Relaxed surfaces of HfGe2 (Cmcm)

Miller indices refer to the conventional cell with roughly a = 3.8 Å, b = 15.0 Å, c = 3.8 Å. A slab's termination, or an adsorbate's site, needn't be the most stable one. Unless it was free, the lattice is the bulk crystal's, which may come from another functional.

A (010) slab (4 Ge and 2 Hf atoms), relaxed in r2SCAN:
6
Lattice="3.7466 0 0 0 3.7878 0 0 0 20.7462" pbc="T T F"
Ge 0.937 0 7.605
Hf 2.81 1.894 8.204
Ge 2.81 0 10.369
Ge 0.937 1.894 10.378
Hf 0.937 0 12.542
Ge 2.81 1.894 13.141

A (010) slab with S added as an adsorbate (8 Ge, 4 Hf and 1 S atoms), relaxed in r2SCAN with the first 8 atoms held:
13
Lattice="3.7466 3.7878 0 -3.7466 3.7878 0 0 0 20.7462" pbc="T T F"
Ge -2.81 3.788 6.355
Ge 0.937 3.788 6.355
Hf -0.937 1.894 6.954
Hf -0.937 5.682 6.954
Ge 0.937 1.894 9.128
Ge -0.937 3.788 9.119
Ge 2.81 3.788 9.119
Ge 0.937 5.682 9.128
Hf -2.85 3.688 11.298
Hf 0.897 3.887 11.298
Ge -1.083 5.682 11.789
Ge -0.78 1.894 12.097
S 1.067 5.682 13.32

A (010) slab (8 Ge and 4 Hf atoms), relaxed in r2SCAN with the first 8 atoms held:
12
Lattice="3.7466 3.7878 0 -3.7466 3.7878 0 0 0 20.7462" pbc="T T F"
Ge -2.81 3.788 6.355
Ge 0.937 3.788 6.355
Hf -0.937 1.894 6.954
Hf -0.937 5.682 6.954
Ge 0.937 1.894 9.128
Ge -0.937 3.788 9.119
Ge 2.81 3.788 9.119
Ge 0.937 5.682 9.128
Hf -2.81 3.789 11.302
Hf 0.936 3.787 11.302
Ge -0.939 1.894 11.88
Ge -0.935 5.682 11.875
